Relaxed structures: Pnma Ca3SiO(110) on P63/mmc BN(0001)

1 cell of Ca3SiO(110) on 14 of BN(0001), with [001] along [5-4-10]; the film is strained by −0.1% and −0.5% in the plane and +0.3% along its normal. The learned potential PET-MAD placed the film on the substrate, for up to three pairs of terminations. DFT then relaxed up to 6 Å on each side of the interface, with the rest of the substrate held and the rest of the film rigid, and the same atoms of each slab alone.

The strained slab of Pnma Ca3SiO(110) alone (54 Ca, 18 O and 18 Si atoms), relaxed in r2SCAN+rVV10:
90
Lattice="-1.2511 6.5011 0 -11.2603 -2.1671 0 0 0 38.4" pbc="T T F"
Ca -1.636 5.988 7.04
Si -10.067 3.264 7.115
Ca -9.572 0.302 7.166
Ca -7.233 2.741 7.367
O -7.655 0.645 8.386
O -2.48 4.745 8.529
Ca -8.185 -1.537 9.418
Ca -3.208 2.893 9.44
Si -11.334 -0.499 9.665
Ca -5.755 0.512 9.711
Ca -11.81 2.571 9.675
Si -6.251 3.977 9.85
Ca -3.616 6.031 9.901
Ca -8.733 1.734 10.024
O -3.81 1.087 10.956
O -10.044 3.277 11.115
Ca -10.153 -1.717 12.213
Ca -5.131 2.525 12.314
Ca -1.956 1.684 12.368
Ca -8.216 3.866 12.43
Ca -4.283 -0.682 12.486
Si -7.537 0.385 12.463
Si -2.525 4.693 12.461
Ca -10.646 1.606 12.639
O -11.295 -0.338 13.763
O -6.291 3.997 13.763
Ca -0.734 -0.057 14.977
Ca -9.36 -0.198 15.101
Si -3.77 1.104 15.097
Ca -7.101 2.233 15.086
Si -10.061 3.265 15.142
Ca -4.364 4.135 15.113
Ca -6.129 -0.958 15.16
Ca -1.171 3.225 15.274
O -7.544 0.385 16.478
O -2.54 4.719 16.478
Ca -2.653 -0.289 17.682
Ca -5.722 0.964 17.845
Ca -8.955 1.727 17.796
Ca -11.969 3.132 17.835
Si -6.278 4.005 17.814
Ca -7.989 -1.46 17.869
Si -11.316 -0.336 17.858
Ca -3.095 2.996 17.977
O -3.791 1.107 19.192
O -10.047 3.274 19.192
Ca -4.49 -0.78 20.406
Si -7.526 0.382 20.526
Ca -1.856 1.246 20.53
Ca -10.857 1.51 20.516
Ca -8.12 3.413 20.542
Ca -9.885 -1.68 20.589
Si -2.556 4.709 20.571
Ca -4.927 2.502 20.703
O -11.3 -0.338 21.907
O -6.296 3.996 21.907
Ca -6.409 -1.012 23.111
Ca -1.451 3.171 23.225
Si -10.034 3.282 23.243
Ca -0.485 -0.016 23.298
Ca -9.477 0.241 23.275
Si -3.812 1.108 23.287
Ca -4.465 4.576 23.264
Ca -6.851 2.273 23.407
O -7.547 0.384 24.621
O -2.543 4.718 24.621
Ca -8.246 -1.503 25.836
Si -11.308 -0.341 25.894
Ca -11.872 2.651 25.937
Ca -3.307 2.913 25.922
Si -6.319 4.021 25.912
Ca -5.622 0.504 26.01
Ca -2.432 -0.292 26.079
Ca -8.68 1.799 26.166
O -10.074 3.267 27.281
O -3.791 1.124 27.414
Ca -10.214 -1.737 28.331
Ca -5.266 2.64 28.472
Si -2.588 4.719 28.506
Si -7.539 0.508 28.685
Ca -1.894 1.719 28.745
Ca -8.345 3.992 28.766
Ca -10.663 1.565 28.948
Ca -4.364 -0.709 28.98
O -6.382 3.938 29.863
O -11.224 -0.621 30.006
Ca -1.62 5.922 31.024
Ca -9.294 -0.312 31.189
Ca -7.2 2.659 31.339
Si -10.045 3.248 31.273
